Relaxed structures from a DFT study of an adlayer of CH3C on Si-terminated Mo3Si(110)

They can include metastable forms and reference structures, such as a clean host or a free molecule. Learned potentials proposed many of the starting structures, and made any amorphous part.

A slab (C32H48Mo48Si24), relaxed in rev-vdW-DF2 with the first 32 atoms held:
152
Lattice="11.9807 0 0 -3.9936 11.2955 0 0 0 25" pbc="T T F"
Si 5.99 0 6
Si 9.984 1.412 6
Si 1.997 2.824 6
Si 5.99 4.236 6
Si -1.997 5.648 6
Si 1.997 7.06 6
Si 5.99 8.472 6
Si -1.997 9.884 6
Mo 0.499 0.706 6.865
Mo 3.494 0.706 6.865
Mo -0.499 3.53 6.865
Mo 8.486 3.53 6.865
Mo 4.493 6.354 6.865
Mo 7.488 6.354 6.865
Mo 0.499 9.178 6.865
Mo 3.494 9.178 6.865
Mo 7.987 0.706 7.729
Mo 5.99 2.118 7.729
Mo 3.994 3.53 7.729
Mo 1.997 4.942 7.729
Mo 0 6.354 7.729
Mo -1.997 7.766 7.729
Mo 7.987 9.178 7.729
Mo 5.99 10.589 7.729
Mo 1.498 2.118 8.594
Mo 10.483 2.118 8.594
Mo 6.489 4.942 8.594
Mo 9.485 4.942 8.594
Mo 2.496 7.766 8.594
Mo 5.491 7.766 8.594
Mo -1.498 10.589 8.594
Mo 1.498 10.589 8.594
Si 0.012 0.019 9.473
Si 3.98 1.394 9.473
Si 7.999 2.843 9.473
Si -0.014 4.218 9.473
Si 4.006 5.667 9.473
Si 7.973 7.042 9.473
Si 0.012 8.491 9.473
Si 3.98 9.866 9.473
Mo 9.479 0.64 10.315
Mo 6.55 0.733 10.315
Mo 5.485 3.464 10.315
Mo 2.556 3.557 10.315
Mo 1.491 6.288 10.315
Mo -1.438 6.381 10.315
Mo -2.502 9.112 10.315
Mo 6.549 9.205 10.315
Mo 1.862 0.735 11.182
Mo -0.073 2.236 11.183
Mo 9.849 3.559 11.183
Mo 7.914 5.059 11.183
Mo 5.855 6.383 11.183
Mo 3.921 7.883 11.183
Mo 1.862 9.207 11.182
Mo -0.072 10.707 11.183
Mo 4.494 2.15 12.277
Mo 7.458 2.106 12.277
Mo 3.465 4.93 12.277
Mo 0.5 4.973 12.277
Mo -0.529 7.754 12.277
Mo 8.487 7.797 12.278
Mo 4.494 10.621 12.278
Mo 7.458 10.578 12.277
Si 10.031 1.432 12.682
Si 1.993 2.773 12.682
Si 6.037 4.256 12.682
Si 9.98 5.597 12.682
Si 2.044 7.08 12.682
Si 5.986 8.421 12.682
Si -1.95 9.904 12.682
Si 1.993 11.245 12.682
C 1.146 0.132 13.197
C 4.253 0.288 13.201
C 9.133 2.955 13.198
C 0.259 3.112 13.201
C 5.139 5.779 13.198
C 8.246 5.935 13.2
C 1.146 8.603 13.197
C 4.253 8.759 13.201
C 7.38 0.413 13.761
C 6.064 2.789 13.761
C 3.387 3.237 13.76
C 2.071 5.613 13.761
C -0.607 6.061 13.761
C -1.923 8.437 13.761
C 7.38 8.884 13.761
C 6.065 11.26 13.761
C 3.796 0.217 14.616
C 1.061 0.587 14.612
C -0.199 3.041 14.615
C 9.047 3.409 14.613
C 7.788 5.864 14.615
C 5.053 6.233 14.613
C 3.795 8.688 14.616
C 1.06 9.058 14.612
H 1.646 1.475 14.847
H 11.132 2.198 14.849
H 9.631 4.298 14.849
H 7.139 5.02 14.848
H 5.637 7.123 14.849
H 3.145 7.845 14.849
H 1.645 9.947 14.847
H -0.849 10.671 14.85
H 0.04 0.81 14.865
H 3.254 1.109 14.874
H 8.027 3.63 14.867
H -0.741 3.932 14.872
H 4.033 6.454 14.867
H 7.244 6.754 14.872
H 0.04 9.281 14.865
H 3.252 9.579 14.874
C 9.974 0.079 15.259
H 4.625 0.157 15.333
C 7.244 0.456 15.258
H 9.372 2.644 15.329
C 5.978 2.902 15.258
H 0.63 2.981 15.333
C 3.249 3.281 15.258
H 5.378 5.468 15.329
C 1.984 5.728 15.258
H 8.616 5.806 15.333
C -0.746 6.104 15.258
H 1.384 8.293 15.329
C -2.008 8.552 15.259
H 4.624 8.628 15.333
C 7.243 8.926 15.258
H -2.61 11.117 15.329
H 6.198 0.53 15.566
H 9.551 1.039 15.566
H 2.202 3.356 15.563
H 5.555 3.862 15.565
H -1.793 6.179 15.563
H 1.56 6.688 15.564
H 6.197 9 15.565
H -2.431 9.512 15.565
H 7.751 1.303 15.72
H 5.352 2.139 15.721
H 3.756 4.129 15.719
H 1.358 4.965 15.721
H -0.239 6.951 15.72
H -2.633 7.789 15.723
H 7.75 9.773 15.721
H 5.355 10.611 15.723
H 10.934 0.018 15.775
H 3.63 2.4 15.778
H 6.937 2.841 15.776
H -0.365 5.223 15.778
H 2.942 5.668 15.777
H 7.625 8.044 15.777
H -1.048 8.492 15.776
H 3.633 10.87 15.777

A slab (C32H48Mo48Si24), relaxed in rev-vdW-DF2 with the first 32 atoms held:
152
Lattice="11.9807 0 0 -3.9936 11.2955 0 0 0 25" pbc="T T F"
Si 5.99 0 6
Si 9.984 1.412 6
Si 1.997 2.824 6
Si 5.99 4.236 6
Si -1.997 5.648 6
Si 1.997 7.06 6
Si 5.99 8.472 6
Si -1.997 9.884 6
Mo 0.499 0.706 6.865
Mo 3.494 0.706 6.865
Mo -0.499 3.53 6.865
Mo 8.486 3.53 6.865
Mo 4.493 6.354 6.865
Mo 7.488 6.354 6.865
Mo 0.499 9.178 6.865
Mo 3.494 9.178 6.865
Mo 7.987 0.706 7.729
Mo 5.99 2.118 7.729
Mo 3.994 3.53 7.729
Mo 1.997 4.942 7.729
Mo 0 6.354 7.729
Mo -1.997 7.766 7.729
Mo 7.987 9.178 7.729
Mo 5.99 10.589 7.729
Mo 1.498 2.118 8.594
Mo 10.483 2.118 8.594
Mo 6.489 4.942 8.594
Mo 9.485 4.942 8.594
Mo 2.496 7.766 8.594
Mo 5.491 7.766 8.594
Mo -1.498 10.589 8.594
Mo 1.498 10.589 8.594
Si -0.023 4.25 9.443
Si -3.98 11.292 9.442
Si 3.986 1.379 9.454
Si 8.005 2.837 9.468
Si 3.999 5.682 9.474
Si 7.972 7.068 9.454
Si -0.012 8.468 9.472
Si 3.989 9.868 9.487
Mo 9.486 0.659 10.327
Mo 6.581 0.753 10.326
Mo 5.472 3.449 10.3
Mo 2.566 3.579 10.263
Mo -2.54 9.114 10.343
Mo 6.558 9.2 10.329
Mo 1.439 6.276 10.359
Mo -1.524 6.395 10.398
Mo -0.004 2.196 11.078
Mo 7.877 5.006 11.097
Mo 1.899 0.732 11.183
Mo 9.927 3.58 11.16
Mo 5.915 6.383 11.161
Mo 3.939 7.879 11.21
Mo 1.875 9.186 11.168
Mo -0.058 10.674 11.167
Mo 4.454 2.161 12.256
Mo 0.477 4.949 12.306
Mo 3.47 4.989 12.277
Mo -0.564 7.806 12.317
Mo 4.467 10.61 12.297
Mo 7.424 10.586 12.306
Mo 7.501 2.129 12.399
Si 10.09 1.485 12.642
Si 1.978 2.808 12.569
Si 5.952 4.245 12.638
Mo 8.461 7.72 12.592
Si 1.981 11.265 12.65
Si 2.016 7.089 12.677
Si 5.998 8.449 12.683
Si -2.038 9.919 12.7
Si 9.827 5.634 12.832
C -0.726 2.966 12.939
C 8.678 4.043 12.864
C 4.221 0.288 13.14
C 1.1 0.19 13.187
C 5.123 5.82 13.184
C 1.133 8.629 13.199
C 4.264 8.775 13.227
C -0.593 6.125 13.708
C 10.021 0.063 13.766
C 7.325 0.375 13.787
C 5.897 2.812 13.75
C 3.238 3.239 13.771
C 2.077 5.647 13.771
C 7.296 8.988 13.85
C -1.832 8.564 13.892
C 8.533 6.496 14.072
H 8.18 2.304 14.19
C 8.501 3.416 14.196
C -0.511 3.339 14.402
C 3.729 0.203 14.537
C 0.965 0.792 14.543
H 0.524 3.634 14.633
C 5.491 6.138 14.6
C 1.193 9.118 14.603
H -0.064 1.062 14.702
H 1.55 1.696 14.712
H -1.118 4.2 14.672
H 6.216 6.95 14.682
C 3.929 8.508 14.653
H 1.811 10.004 14.732
H -0.881 10.629 14.739
H 3.13 1.063 14.764
H 9.411 3.321 14.787
H 7.748 3.915 14.792
H 3.337 7.606 14.786
H 0.212 9.357 14.973
H -0.767 2.539 15.11
H 5.961 5.265 15.061
H 3.389 9.325 15.112
C -0.512 6.307 15.192
H 4.64 6.367 15.241
H 4.536 0.182 15.281
C 9.962 0.259 15.266
C 7.182 0.372 15.288
C 5.834 2.837 15.254
C 3.091 3.218 15.275
C 2.187 5.783 15.268
H 1.595 8.371 15.296
H 4.826 8.376 15.264
C 7.183 9.022 15.341
H 1.23 0.099 15.357
C -1.884 8.799 15.387
H 9.6 1.263 15.537
C 8.464 5.974 15.468
H 0.184 7.094 15.472
H 6.139 0.452 15.607
H 2.047 3.336 15.588
H 5.413 3.776 15.627
H 3.214 5.632 15.607
H -1.464 6.613 15.604
H 1.914 6.778 15.636
H -2.192 9.823 15.634
H 5.212 2.045 15.674
H 3.417 2.285 15.743
H 9.19 5.184 15.695
H -0.228 5.405 15.75
H 7.475 5.593 15.746
H 6.175 9.277 15.677
H 10.93 0.152 15.762
H 7.71 1.181 15.802
H 6.801 2.746 15.756
H 3.652 3.995 15.792
H 1.575 5.089 15.85
H 7.403 8.053 15.798
H 7.844 9.755 15.813
H 3.56 10.751 15.756
H 5.308 10.851 15.773
H -2.613 8.18 15.904
H -0.94 8.635 15.919
H 8.664 6.769 16.204

A slab (C32H48Mo48Si24), relaxed in rev-vdW-DF2 with the first 32 atoms held:
152
Lattice="11.9807 0 0 -3.9936 11.2955 0 0 0 25" pbc="T T F"
Si 5.99 0 6
Si 9.984 1.412 6
Si 1.997 2.824 6
Si 5.99 4.236 6
Si -1.997 5.648 6
Si 1.997 7.06 6
Si 5.99 8.472 6
Si -1.997 9.884 6
Mo 0.499 0.706 6.865
Mo 3.494 0.706 6.865
Mo -0.499 3.53 6.865
Mo 8.486 3.53 6.865
Mo 4.493 6.354 6.865
Mo 7.488 6.354 6.865
Mo 0.499 9.178 6.865
Mo 3.494 9.178 6.865
Mo 7.987 0.706 7.729
Mo 5.99 2.118 7.729
Mo 3.994 3.53 7.729
Mo 1.997 4.942 7.729
Mo 0 6.354 7.729
Mo -1.997 7.766 7.729
Mo 7.987 9.178 7.729
Mo 5.99 10.589 7.729
Mo 1.498 2.118 8.594
Mo 10.483 2.118 8.594
Mo 6.489 4.942 8.594
Mo 9.485 4.942 8.594
Mo 2.496 7.766 8.594
Mo 5.491 7.766 8.594
Mo -1.498 10.589 8.594
Mo 1.498 10.589 8.594
Si 7.989 2.823 9.447
Si 0.032 0.014 9.47
Si 3.973 1.389 9.459
Si -0.004 4.24 9.46
Si 3.999 5.668 9.483
Si 7.972 7.057 9.462
Si -0.012 8.479 9.471
Si 3.98 9.853 9.48
Mo 9.482 0.612 10.265
Mo 6.571 0.748 10.329
Mo 5.464 3.45 10.287
Mo 2.542 3.567 10.322
Mo 1.482 6.316 10.315
Mo -2.53 9.1 10.338
Mo 6.582 9.187 10.33
Mo -1.51 6.386 10.391
Mo 9.896 3.535 11.088
Mo 7.901 4.997 11.106
Mo 1.893 0.753 11.211
Mo -0.064 2.217 11.191
Mo 5.923 6.381 11.169
Mo 3.955 7.885 11.214
Mo 1.887 9.202 11.161
Mo -0.06 10.69 11.157
Mo 4.453 2.162 12.254
Mo 0.476 5.021 12.262
Mo 3.467 4.971 12.318
Mo -0.531 7.82 12.309
Mo 4.471 10.591 12.281
Mo 7.454 10.594 12.3
Mo 7.505 2.117 12.359
Si 10.018 1.414 12.565
Si 5.971 4.232 12.614
Mo 8.5 7.697 12.586
Si 1.986 11.257 12.648
Si 1.932 2.838 12.7
Si 2.028 7.114 12.678
Si 6.03 8.45 12.685
Si -2.021 9.907 12.696
Si 9.882 5.604 12.817
C 8.853 3.982 12.856
C 4.229 0.295 13.138
C 1.135 0.191 13.195
C 0.176 3.199 13.207
C 5.152 5.808 13.183
C 1.143 8.668 13.186
C 4.297 8.764 13.24
C 5.936 2.794 13.725
C -0.543 6.108 13.719
C 10.031 0.076 13.772
C 7.336 0.354 13.775
C 3.33 3.265 13.769
C 2.142 5.712 13.801
C 7.336 8.985 13.844
C -1.782 8.562 13.896
C 8.595 6.479 14.069
H 8.221 2.312 14.189
C 8.55 3.409 14.191
C 3.773 0.195 14.544
C 1.022 0.711 14.587
C -0.386 3.182 14.596
C 5.553 6.11 14.594
C 1.246 9.118 14.6
H 7.771 3.96 14.703
H 6.253 6.946 14.671
C 3.993 8.48 14.672
H 1.89 9.981 14.739
H -0.839 10.623 14.742
H -0.003 0.964 14.791
H 3.193 1.06 14.806
H 1.608 1.604 14.807
H 10.993 2.304 14.845
H 9.417 3.332 14.848
H -1.008 4.064 14.752
H 3.415 7.569 14.803
H 6.071 5.246 15.018
H 0.28 9.367 15.004
C 5.894 2.824 15.229
C -0.471 6.275 15.199
H 3.452 9.283 15.155
H 4.598 0.152 15.265
C 9.967 0.21 15.272
C 7.206 0.354 15.277
C 3.175 3.234 15.273
C 2.237 5.805 15.301
H 4.717 6.296 15.27
H 1.645 8.338 15.256
H 4.902 8.347 15.264
C 7.255 9.004 15.337
H -2.692 11.265 15.348
H 0.401 3.234 15.365
C -1.812 8.772 15.393
C 8.529 5.962 15.467
H 0.23 7.06 15.473
H 6.168 0.434 15.61
H 9.586 1.194 15.585
H 2.125 3.357 15.562
H 5.483 3.767 15.603
H 3.261 5.648 15.644
H -1.415 6.581 15.624
H 5.274 2.039 15.66
H 3.491 2.301 15.745
H 6.869 2.734 15.715
H 9.24 5.157 15.688
H -0.178 5.37 15.742
H 1.956 6.785 15.702
H 6.252 9.237 15.701
H -2.09 9.797 15.671
H 3.59 10.734 15.74
H 5.328 10.768 15.747
H 10.936 0.103 15.766
H 7.738 1.162 15.787
H 3.725 4.011 15.802
H 1.623 5.088 15.847
H 7.534 5.604 15.755
H 7.498 8.032 15.775
H 7.917 9.74 15.802
H -2.548 8.162 15.91
H -0.866 8.576 15.907
H 8.753 6.753 16.201
